Relaxed structures from a DFT study of these cases:
- an O vacancy near the interface of monoclinic HfO2(001) on amorphous SiO2
- an O vacancy with added N near the interface of monoclinic HfO2(001) on amorphous SiO2

They can include metastable forms and reference structures, such as a clean host or a free molecule. Learned potentials proposed many of the starting structures, and made any amorphous part.

A periodic cell (Hf50NO177Si39, charge +3), relaxed in r2SCAN:
267
Lattice="11.4649 0 0 0.1224 11.5557 0 0 0 26.6217" pbc="T T T"
O 10.465 1.848 0.046
O 2.887 8.636 0.042
O 7.938 8.863 0.091
O 3.431 11.31 0.056
O 1.194 6.72 0.169
O 6.089 4.148 0.257
O 2.764 2.281 0.469
O 9.65 5.259 0.526
O 0.585 9.294 0.458
O 7.433 0.266 0.571
Hf 5.665 11.4 0.602
O 5.486 6.997 0.69
Hf 3.572 6.768 0.837
Hf 9.993 9.008 0.918
Hf 0.76 2.224 1.152
Hf 7.716 4.493 1.164
Hf 9.11 0.785 1.336
Hf 4.676 3.174 1.316
Hf 0.125 5.572 1.516
Hf 2.391 10.085 1.493
Hf 6.819 7.998 1.626
O 1.17 0.303 1.742
O 3.579 4.904 1.709
O 8.273 2.69 1.767
O 5.826 9.728 1.849
O 10.624 7.348 1.97
O 5.445 1.448 2.328
O 7.734 6.157 2.414
O 10.108 10.687 2.365
O 0.887 3.763 2.49
O 3.268 8.338 2.522
O 10.79 1.739 2.694
O 8.601 8.662 2.702
O 6.273 4.024 2.782
O 1.626 6.258 2.811
O 3.819 10.952 2.761
O 8.113 0.546 3.241
O 3.496 2.833 3.179
O 10.313 5.108 3.204
O 1.216 9.718 3.225
O 5.867 7.567 3.451
Hf 7.11 2.279 3.612
Hf 2.594 4.608 3.623
Hf 9.481 6.952 3.648
Hf 0.309 11.537 3.587
Hf 4.813 9.334 3.687
Hf 3.948 1.045 3.968
Hf 8.648 10.299 4.041
Hf 10.827 3.342 4.078
Hf 6.302 5.679 4.098
Hf 1.752 7.922 4.056
O 1.91 0.76 4.391
O 4.3 5.366 4.442
O 6.634 10.021 4.431
O 8.823 3.012 4.476
O 11.203 7.557 4.536
O 5.836 1.294 5.012
O 10.518 10.539 5.021
O 1.275 3.613 5.059
O 8.19 5.912 5.073
O 3.618 8.224 5.116
O 11.116 1.46 5.31
O 4.346 10.702 5.329
O 6.564 3.761 5.371
O 2.032 6.052 5.389
O 8.926 8.37 5.373
O 3.565 2.047 5.863
O 10.463 4.361 5.919
O 1.339 8.978 5.882
O 8.253 11.301 5.91
O 5.932 6.576 6.014
Hf 1.569 1.73 6.216
Hf 6.256 10.954 6.241
Hf 8.454 4.037 6.279
Hf 3.912 6.316 6.295
Hf 10.838 8.599 6.281
Hf 9.875 0.433 6.643
Hf 5.284 2.721 6.665
Hf 0.743 5.022 6.702
Hf 7.667 7.325 6.72
Hf 3.088 9.634 6.67
O 2.132 11.447 7.048
O 4.331 4.503 7.132
O 6.671 9.101 7.064
O 8.944 2.246 7.151
O 11.252 6.803 7.181
O 10.835 10.282 7.625
O 6.185 1.037 7.67
O 1.613 3.333 7.687
O 8.523 5.638 7.724
O 3.969 7.932 7.713
O 0.061 1.27 7.936
O 4.751 10.51 7.94
O 6.961 3.608 8.014
O 2.404 5.881 8.002
O 9.33 8.161 8.073
O 8.791 0.107 8.511
O 4.21 2.386 8.514
O 1.966 9.264 8.456
O 11.096 4.643 8.594
O 6.607 7.01 8.662
Hf 1.097 11.095 8.809
Hf 7.862 1.895 8.903
Hf 3.255 4.154 8.925
Hf 5.62 8.779 8.87
Hf 10.183 6.422 8.979
Hf 9.354 9.873 9.214
Hf 4.704 0.592 9.269
Hf 0.087 2.829 9.341
Hf 2.47 7.492 9.3
Hf 7.009 5.176 9.371
O 7.393 9.495 9.629
O 2.719 0.167 9.71
O 5.008 4.908 9.844
O 0.472 7.084 9.81
O 9.55 2.465 9.937
O 11.232 9.967 10.178
O 6.593 0.853 10.308
O 1.927 3.117 10.29
O 8.871 5.321 10.315
O 4.339 7.732 10.327
O 0.436 0.869 10.509
O 7.236 3.322 10.641
O 2.714 5.591 10.641
O 5.134 10.196 10.554
O 9.655 7.715 11.021
O 2.043 8.85 11.01
O 4.29 1.689 11.052
O 8.976 10.857 11.119
O 11.156 3.841 11.277
Hf 7.056 10.428 11.421
Hf 2.327 1.161 11.52
Hf 0.144 8.206 11.544
Hf 9.129 3.759 11.561
Hf 4.62 5.923 11.593
O 6.639 6.137 11.588
Hf 3.716 9.377 11.799
Hf 10.824 11.238 11.785
Hf 6.012 2.208 11.884
Hf 1.455 4.527 11.985
Hf 8.233 7.121 12.419
O 7.131 8.779 12.41
O 3.282 11.16 12.404
O 9.559 1.39 12.516
O 4.968 3.986 12.505
O 1.224 6.894 12.682
O 2.505 2.908 12.787
O 11.004 9.598 12.779
O 6.243 0.21 12.9
O 3.833 7.669 12.94
O 0.747 0.542 13.01
O 9.499 5.303 13.007
O 7.613 2.928 13.213
O 3.155 5.353 13.268
N 9.158 0.893 13.586
Si 3.852 3.391 13.594
Si 2.565 6.848 13.628
O 4.752 1.928 13.715
O 0.545 4.687 13.743
O 9.985 3.156 14.198
Si 10.502 4.713 14.223
O 1.733 9.785 14.204
Si 5.415 0.538 14.284
O 8.539 7.314 14.361
Si 1.111 11.311 14.406
Si 8.561 2.474 14.453
O 4.551 11.024 14.946
O 3.609 3.624 15.134
O 2.305 7.4 15.118
O 11.157 11.214 15.197
O 2.073 0.501 15.346
O 6.516 0.869 15.389
Si 1.819 8.884 15.58
O 10.354 5.162 15.738
O 9.254 9.414 15.732
Si 8.599 7.923 15.859
O 8.172 2.548 16.001
Si 3.379 11.208 16.088
O 0.354 8.908 16.242
Si 10.643 10.048 16.238
O 7.11 7.955 16.469
O 2.876 9.716 16.494
Si 6.784 1.897 16.624
Si 4.242 3.809 16.601
O 5.687 3.063 16.68
O 4.375 5.401 16.72
O 9.469 7.13 16.987
Si 10.48 5.886 17.184
O 3.731 0.545 17.331
O 0.535 6.384 17.446
O 3.223 3.138 17.646
O 4.815 7.885 17.622
O 10.457 10.704 17.675
Si 6.331 8.455 17.794
O 6.498 10.061 17.787
O 6.946 1.092 17.984
Si 4.335 6.381 18.005
Si 3.106 1.681 18.35
O 10.13 4.911 18.443
O 2.872 6.38 18.634
O 1.573 1.352 18.705
Si 6.987 11.223 18.806
Si 1.31 6.623 18.86
O 5.398 5.725 19.026
O 6.871 7.866 19.221
Si 10.073 10.927 19.234
O 1.107 8.132 19.351
O 8.466 10.955 19.39
O 4.042 1.707 19.644
O 10.63 0.755 19.69
Si 0.519 1.594 19.937
O 0.079 3.128 19.923
Si 10.913 4.596 19.866
O 0.688 5.631 19.963
Si 6.391 6.527 20.019
O 5.857 11.248 19.95
O 10.688 9.742 20.135
O 7.642 5.592 20.368
Si 0.695 9.166 20.495
O 1.837 10.324 20.496
Si 4.838 0.797 20.717
O 9.951 4.777 21.147
O 1.259 1.169 21.33
O 5.948 1.729 21.416
O 5.533 6.819 21.377
O 3.707 0.117 21.675
Si 8.452 5.03 21.653
Si 2.227 11.37 21.688
O 5.26 4.195 21.862
O 0.63 8.544 21.994
O 7.781 3.626 22.167
Si 6.281 3.017 22.313
Si 5.065 5.695 22.451
O 8.384 6.179 22.814
O 3.567 5.82 22.99
O 1.717 10.671 23.085
Si 0.771 9.352 23.39
O 6.018 2.474 23.829
O 6.001 5.791 23.776
O 10.784 9.785 23.94
Si 7.374 6.562 24.034
O 10.115 0.687 24.279
O 11.276 2.965 24.347
O 1.67 4.77 24.276
O 7.089 8.124 24.277
Si 3.209 5.188 24.446
O 3.494 1.405 24.532
O 1.347 8.377 24.546
O 8.275 10.386 24.456
O 10.639 5.45 24.727
Si 4.767 2.421 24.824
Si 9.803 10.752 24.756
O 4.077 3.871 24.854
Si 0.325 4.357 24.994
Si 11.079 1.604 25.145
Si 7.268 9.402 25.259
O 8.067 5.979 25.403
O 3.477 6.227 25.608
O 1.1 1.052 25.658
O 5.929 10.186 25.672
Si 9.648 6.168 25.768
Si 2.74 1.074 25.927
O 10.108 7.68 25.987
Si 1.388 8.2 26.14
O 5.182 1.817 26.305
O 9.963 10.766 26.386
O 0.548 4.075 26.608

A periodic cell (Hf50NO177Si39, charge +1), relaxed in r2SCAN:
267
Lattice="11.4649 0 0 0.1224 11.5557 0 0 0 26.6217" pbc="T T T"
O 0.549 4.083 0.013
O 10.479 1.843 0.065
O 2.883 8.646 0.06
O 7.938 8.864 0.111
O 3.445 11.318 0.071
O 1.181 6.73 0.179
O 6.103 4.163 0.272
O 2.769 2.291 0.486
O 9.657 5.272 0.545
O 0.586 9.304 0.478
O 7.446 0.258 0.604
Hf 5.671 11.412 0.649
O 5.467 7.008 0.735
Hf 3.553 6.779 0.898
Hf 9.992 9.023 0.949
Hf 0.767 2.236 1.185
Hf 7.722 4.503 1.194
Hf 9.115 0.802 1.374
Hf 4.692 3.189 1.352
Hf 2.396 10.098 1.52
Hf 0.129 5.586 1.553
O 3.582 4.902 1.721
Hf 6.817 8.003 1.66
O 1.177 0.316 1.752
O 8.278 2.698 1.774
O 5.828 9.735 1.862
O 10.62 7.359 1.98
O 5.455 1.452 2.344
O 7.738 6.168 2.435
O 10.111 10.699 2.37
O 0.894 3.774 2.513
O 3.275 8.355 2.537
O 10.796 1.754 2.712
O 8.602 8.677 2.719
O 6.274 4.033 2.794
O 1.655 6.278 2.807
O 3.83 10.969 2.77
O 3.517 2.852 3.208
O 10.335 5.133 3.234
O 1.225 9.738 3.24
O 8.136 0.573 3.28
O 5.883 7.59 3.484
Hf 0.191 0.001 3.62
Hf 7.115 2.3 3.655
Hf 2.596 4.621 3.663
Hf 9.482 6.973 3.685
Hf 4.817 9.354 3.724
Hf 3.952 1.056 4.006
Hf 10.833 3.357 4.12
Hf 6.305 5.69 4.137
Hf 1.758 7.939 4.091
Hf 8.643 10.309 4.079
O 1.912 0.781 4.399
O 4.301 5.397 4.443
O 6.628 10.059 4.433
O 8.825 3.062 4.466
O 11.208 7.58 4.538
O 5.847 1.311 5.032
O 10.521 10.567 5.023
O 1.285 3.639 5.077
O 8.199 5.931 5.093
O 3.623 8.253 5.13
O 11.121 1.48 5.321
O 4.345 10.73 5.339
O 6.564 3.777 5.374
O 2.038 6.079 5.392
O 8.929 8.385 5.381
O 3.569 2.048 5.885
O 1.338 8.992 5.892
O 10.467 4.35 5.96
O 5.936 6.564 6.039
O 8.256 11.259 5.958
Hf 1.568 1.743 6.257
Hf 8.446 4.05 6.318
Hf 3.91 6.338 6.33
Hf 10.836 8.612 6.315
Hf 6.247 10.962 6.286
Hf 9.873 0.452 6.674
Hf 5.29 2.734 6.703
Hf 0.742 5.059 6.745
Hf 3.076 9.669 6.708
Hf 7.673 7.333 6.764
O 6.634 9.089 7.04
O 8.869 2.22 7.083
O 4.319 4.511 7.122
O 2.117 11.47 7.06
O 11.258 6.834 7.183
O 10.841 10.29 7.623
O 6.179 1.039 7.689
O 1.615 3.345 7.7
O 8.534 5.634 7.749
O 3.957 7.952 7.717
O 0.055 1.297 7.941
O 4.741 10.528 7.947
O 6.95 3.623 8.013
O 2.414 5.905 8.005
O 9.325 8.159 8.072
O 4.218 2.407 8.533
O 1.967 9.307 8.469
O 8.855 0.162 8.563
O 11.176 4.731 8.623
O 6.62 7.027 8.677
Hf 7.867 1.92 8.934
Hf 5.614 8.793 8.894
Hf 1.062 11.131 8.875
Hf 3.262 4.179 8.951
Hf 10.182 6.453 9.059
Hf 9.37 9.882 9.232
Hf 4.698 0.606 9.316
Hf 2.451 7.528 9.329
Hf 0.108 2.878 9.355
Hf 7.028 5.185 9.418
O 7.364 9.561 9.567
O 2.69 0.21 9.727
O 9.552 2.713 9.718
O 4.992 4.928 9.838
O 0.473 7.164 9.822
O 11.254 10.051 10.189
O 6.601 0.854 10.318
O 1.969 3.161 10.319
O 4.343 7.741 10.33
O 8.855 5.393 10.37
O 0.39 0.975 10.547
O 5.129 10.218 10.542
O 7.225 3.331 10.633
O 2.694 5.636 10.636
O 9.68 7.764 10.978
O 2.072 8.903 11.007
O 4.288 1.688 11.081
O 8.997 10.642 11.083
O 11.18 3.878 11.27
Hf 7.096 10.422 11.448
Hf 2.297 1.198 11.546
O 6.609 6.112 11.546
Hf 9.155 3.643 11.621
Hf 4.596 5.938 11.594
Hf 0.127 8.388 11.558
Hf 3.739 9.425 11.807
O 9.204 1.542 11.897
Hf 6.063 2.187 11.912
Hf 10.656 11.479 11.935
Hf 1.452 4.571 12.006
Hf 8.245 7.054 12.323
O 7.106 8.709 12.32
O 3.246 11.186 12.414
O 4.95 3.973 12.489
O 1.204 7.012 12.687
O 2.481 2.938 12.84
O 10.962 9.719 12.809
O 6.078 0.108 12.868
O 3.849 7.722 12.945
O 9.46 5.325 12.98
O 0.752 0.595 13.063
N 9.054 0.747 13.233
O 3.128 5.422 13.234
O 7.525 2.904 13.258
Si 3.882 3.346 13.587
Si 2.555 6.914 13.598
O 4.707 1.884 13.737
O 0.503 4.769 13.749
O 9.974 3.104 13.847
Si 8.678 2.143 14.163
Si 10.439 4.649 14.154
O 1.725 9.796 14.227
Si 5.313 0.45 14.26
O 8.437 7.277 14.298
Si 1.067 11.312 14.43
O 4.425 10.948 14.922
O 3.754 3.728 15.112
O 2.341 7.406 15.122
O 11.133 11.158 15.242
O 2.006 0.498 15.417
O 6.375 0.699 15.415
Si 1.794 8.865 15.578
O 10.243 4.91 15.723
O 9.221 9.322 15.717
O 8.359 2.156 15.759
Si 8.536 7.844 15.796
Si 3.316 11.177 16.108
O 0.314 8.802 16.201
Si 10.615 9.952 16.205
Si 6.931 1.778 16.471
O 5.935 3.057 16.545
Si 4.487 3.806 16.542
O 7.073 7.91 16.475
O 2.793 9.702 16.557
O 4.632 5.39 16.751
O 9.391 6.978 16.888
Si 10.391 5.736 17.112
O 3.738 0.496 17.344
O 0.431 6.285 17.371
O 3.47 3.125 17.591
O 4.802 7.898 17.665
O 10.438 10.534 17.678
Si 6.333 8.444 17.802
O 6.545 10.041 17.795
O 7.06 1.066 17.908
Si 4.337 6.377 17.992
Si 3.189 1.705 18.309
O 10.072 4.811 18.426
O 2.801 6.331 18.418
O 1.625 1.501 18.645
Si 1.253 6.548 18.747
Si 7.052 11.234 18.767
O 5.262 5.776 19.171
O 6.858 7.853 19.24
Si 10.106 10.857 19.215
O 1.059 8.036 19.323
O 8.505 10.945 19.413
O 10.72 0.681 19.581
O 4.057 1.703 19.651
Si 10.875 4.546 19.842
Si 0.557 1.576 19.881
O 0.691 5.535 19.869
O 5.925 11.294 19.919
O 11.462 3.067 19.997
Si 6.348 6.553 20.073
O 10.71 9.706 20.172
O 7.59 5.586 20.383
Si 0.71 9.085 20.479
O 1.88 10.223 20.457
Si 4.868 0.79 20.703
O 9.931 4.819 21.126
O 1.31 1.096 21.25
O 5.928 1.74 21.455
O 5.564 6.865 21.474
O 3.744 0.047 21.628
Si 2.264 11.297 21.628
Si 8.433 5.042 21.653
O 5.264 4.221 21.903
O 0.66 8.486 21.992
O 7.782 3.629 22.174
Si 6.277 3.03 22.34
Si 5.074 5.716 22.513
O 8.368 6.188 22.819
O 3.573 5.843 23.039
O 1.742 10.631 23.036
Si 0.783 9.329 23.374
O 6.009 5.788 23.838
O 6.031 2.495 23.86
O 10.796 9.791 23.902
Si 7.381 6.575 24.06
O 10.135 0.685 24.29
O 1.676 4.769 24.304
O 7.086 8.136 24.298
O 11.279 2.969 24.375
Si 3.21 5.201 24.494
O 8.293 10.379 24.462
O 3.512 1.418 24.556
O 1.347 8.386 24.561
O 10.648 5.458 24.747
Si 9.823 10.743 24.758
Si 4.78 2.436 24.859
O 4.085 3.884 24.879
Si 0.329 4.362 25.025
Si 11.092 1.601 25.168
Si 7.276 9.416 25.285
O 8.085 5.994 25.416
O 1.116 1.047 25.658
O 3.47 6.237 25.654
O 5.945 10.213 25.689
Si 9.663 6.186 25.793
Si 2.751 1.083 25.95
O 10.115 7.701 25.992
Si 1.385 8.212 26.16
O 5.197 1.832 26.332
O 9.982 10.756 26.38

A periodic cell (Hf50NO177Si39, charge +3, net moment 2 μB), relaxed in HSE06:
267
Lattice="11.4649 0 0 0.1224 11.5557 0 0 0 26.6217" pbc="T T T"
O 10.467 1.83 0.05
O 2.873 8.637 0.045
O 7.933 8.858 0.086
O 3.43 11.315 0.066
O 1.196 6.718 0.203
O 6.08 4.14 0.27
O 2.756 2.285 0.472
O 9.629 5.263 0.529
O 0.578 9.286 0.463
O 7.433 0.276 0.563
Hf 5.672 11.403 0.581
O 5.473 7.007 0.699
Hf 3.562 6.775 0.842
Hf 9.985 9.009 0.918
Hf 0.755 2.228 1.156
Hf 7.699 4.499 1.177
Hf 9.099 0.796 1.341
Hf 4.659 3.179 1.324
Hf 0.1 5.576 1.528
Hf 2.376 10.089 1.496
Hf 6.803 8.014 1.627
O 3.569 4.915 1.726
O 1.163 0.309 1.75
O 8.265 2.699 1.779
O 5.806 9.743 1.847
O 10.606 7.351 1.982
O 5.426 1.46 2.333
O 7.712 6.171 2.42
O 10.089 10.698 2.366
O 0.864 3.771 2.496
O 3.244 8.348 2.527
O 10.785 1.743 2.699
O 8.586 8.671 2.706
O 6.267 4.033 2.789
O 1.599 6.259 2.829
O 3.793 10.953 2.779
O 8.095 0.555 3.233
O 3.473 2.84 3.175
O 10.286 5.114 3.205
O 1.194 9.726 3.22
O 5.848 7.583 3.446
Hf 7.095 2.285 3.611
Hf 2.578 4.617 3.626
Hf 0.297 11.541 3.588
Hf 9.463 6.961 3.653
Hf 4.794 9.345 3.69
Hf 3.923 1.054 3.97
Hf 8.627 10.314 4.044
Hf 10.807 3.351 4.084
Hf 6.279 5.695 4.101
Hf 1.725 7.931 4.061
O 1.888 0.769 4.404
O 4.279 5.385 4.449
O 6.615 10.035 4.438
O 8.806 3.011 4.494
O 11.178 7.574 4.549
O 5.808 1.316 5.012
O 10.494 10.563 5.026
O 1.249 3.633 5.064
O 8.161 5.936 5.076
O 3.588 8.248 5.119
O 11.104 1.481 5.324
O 4.334 10.716 5.335
O 6.549 3.78 5.365
O 2.015 6.071 5.392
O 8.912 8.391 5.386
O 3.541 2.067 5.853
O 10.439 4.393 5.903
O 1.314 9.003 5.877
O 8.232 11.344 5.892
O 5.91 6.607 6.009
Hf 1.553 1.747 6.221
Hf 6.239 10.983 6.237
Hf 8.435 4.062 6.273
Hf 3.89 6.347 6.292
Hf 10.82 8.627 6.286
Hf 9.849 0.465 6.648
Hf 5.257 2.751 6.656
Hf 0.715 5.045 6.698
Hf 7.64 7.356 6.725
Hf 3.058 9.665 6.674
O 4.299 4.528 7.124
O 6.663 9.141 7.08
O 2.107 11.473 7.07
O 8.951 2.29 7.185
O 11.229 6.829 7.189
O 10.801 10.315 7.635
O 6.154 1.071 7.664
O 1.575 3.357 7.688
O 8.491 5.671 7.718
O 3.936 7.966 7.713
O 4.728 10.534 7.941
O 0.037 1.282 7.965
O 6.941 3.63 7.987
O 2.377 5.905 7.997
O 9.317 8.192 8.105
O 8.736 0.13 8.479
O 4.175 2.409 8.495
O 1.925 9.29 8.451
O 11.052 4.658 8.572
O 6.578 7.045 8.647
Hf 1.066 11.117 8.834
Hf 7.821 1.917 8.896
Hf 3.222 4.177 8.908
Hf 5.604 8.813 8.87
Hf 10.168 6.445 8.975
Hf 9.328 9.931 9.219
Hf 4.653 0.617 9.261
Hf 0.053 2.857 9.349
Hf 6.973 5.204 9.345
Hf 2.437 7.521 9.294
O 2.673 0.192 9.729
O 7.383 9.521 9.656
O 4.97 4.942 9.812
O 0.436 7.134 9.827
O 9.524 2.402 10.012
O 11.177 10.039 10.217
O 6.535 0.88 10.284
O 1.885 3.153 10.289
O 8.83 5.358 10.296
O 4.309 7.761 10.31
O 0.407 0.913 10.572
O 7.186 3.362 10.586
O 2.686 5.622 10.625
O 5.117 10.211 10.553
O 4.231 1.714 11.028
O 2.026 8.872 10.997
O 9.662 7.704 11.121
O 8.935 11.002 11.109
O 11.115 3.93 11.218
Hf 7.041 10.456 11.441
Hf 9.082 3.78 11.509
O 6.609 6.149 11.55
Hf 2.298 1.183 11.552
Hf 4.599 5.949 11.557
Hf 0.13 8.263 11.565
Hf 5.965 2.216 11.848
Hf 3.699 9.396 11.788
Hf 10.76 11.341 11.846
Hf 1.421 4.558 11.956
Hf 8.185 7.113 12.429
O 7.122 8.782 12.389
O 3.219 11.163 12.4
O 4.976 4.021 12.483
O 1.221 6.928 12.695
O 6.058 0.198 12.829
O 2.485 2.955 12.785
O 10.99 9.687 12.771
O 3.834 7.664 12.901
O 7.747 2.63 13.001
O 0.687 0.545 13.097
O 9.39 5.176 13.062
O 3.139 5.35 13.242
Si 3.837 3.47 13.575
Si 2.575 6.854 13.609
O 4.707 1.979 13.677
O 0.49 4.692 13.703
N 9.11 0.482 13.767
O 10.075 2.9 13.849
O 8.593 11.024 13.951
Si 5.311 0.561 14.235
Si 8.696 2.164 14.244
Si 10.457 4.5 14.162
O 1.736 9.742 14.227
O 8.435 7.235 14.366
Si 1.063 11.247 14.458
O 4.464 11.056 14.92
O 3.7 3.704 15.128
O 2.4 7.374 15.115
O 6.435 0.855 15.319
O 11.164 11.033 15.3
O 2 0.468 15.402
Si 1.884 8.839 15.597
O 10.294 4.726 15.731
O 8.267 2.4 15.768
Si 8.568 7.725 15.897
O 9.348 9.147 15.856
Si 3.343 11.212 16.107
O 0.449 8.748 16.3
Si 10.709 9.845 16.324
Si 6.87 1.879 16.494
O 7.104 7.867 16.537
O 2.907 9.703 16.51
O 5.838 3.106 16.603
Si 4.38 3.838 16.581
O 4.5 5.423 16.75
O 9.358 6.743 16.912
Si 10.415 5.552 17.135
O 3.717 0.544 17.34
O 0.428 6.171 17.376
O 3.376 3.146 17.625
O 4.802 7.915 17.655
Si 6.331 8.443 17.827
O 6.555 10.039 17.766
O 10.516 10.484 17.758
O 7.051 1.071 17.856
Si 4.297 6.416 18.009
Si 3.144 1.716 18.342
O 10.125 4.625 18.439
O 2.773 6.431 18.471
O 1.592 1.469 18.678
Si 7.046 11.24 18.735
Si 1.205 6.518 18.766
O 5.257 5.784 19.136
O 6.834 7.867 19.269
O 0.876 7.989 19.317
Si 10.1 10.857 19.267
O 8.497 10.964 19.372
O 10.688 0.694 19.608
O 4.032 1.701 19.665
Si 0.554 1.529 19.941
Si 10.899 4.471 19.891
O 0.696 5.479 19.881
O 5.913 11.307 19.866
O 0.05 3.024 20.144
Si 6.333 6.543 20.069
O 10.664 9.73 20.265
O 7.573 5.571 20.361
Si 0.643 9.033 20.505
O 1.863 10.115 20.459
Si 4.849 0.763 20.692
O 9.911 4.798 21.119
O 1.311 0.985 21.272
O 5.901 1.702 21.46
O 5.537 6.837 21.458
Si 8.41 5.015 21.63
Si 2.274 11.19 21.619
O 3.869 11.518 21.585
O 5.253 4.195 21.889
O 0.611 8.418 22.007
O 7.763 3.599 22.142
Si 6.263 3.003 22.323
Si 5.054 5.687 22.494
O 8.342 6.156 22.797
O 3.55 5.805 23.011
O 1.773 10.531 23.033
Si 0.777 9.267 23.376
O 6.017 2.481 23.848
O 5.982 5.78 23.82
O 10.813 9.772 23.924
Si 7.36 6.554 24.03
O 10.133 0.666 24.278
O 1.656 4.748 24.292
O 7.085 8.118 24.27
O 11.256 2.956 24.36
O 8.299 10.357 24.438
O 3.497 1.398 24.539
Si 3.19 5.174 24.463
O 1.328 8.319 24.561
O 10.632 5.446 24.735
Si 9.824 10.727 24.743
Si 4.761 2.42 24.832
O 4.061 3.861 24.87
Si 0.307 4.347 25.005
Si 11.079 1.592 25.151
Si 7.278 9.395 25.247
O 8.068 5.983 25.391
O 3.456 6.211 25.624
O 1.105 1.058 25.664
O 5.948 10.191 25.657
Si 9.64 6.166 25.77
Si 2.743 1.077 25.935
O 10.11 7.67 26.001
Si 1.377 8.187 26.154
O 5.166 1.816 26.313
O 9.964 10.746 26.372
O 0.521 4.072 26.618
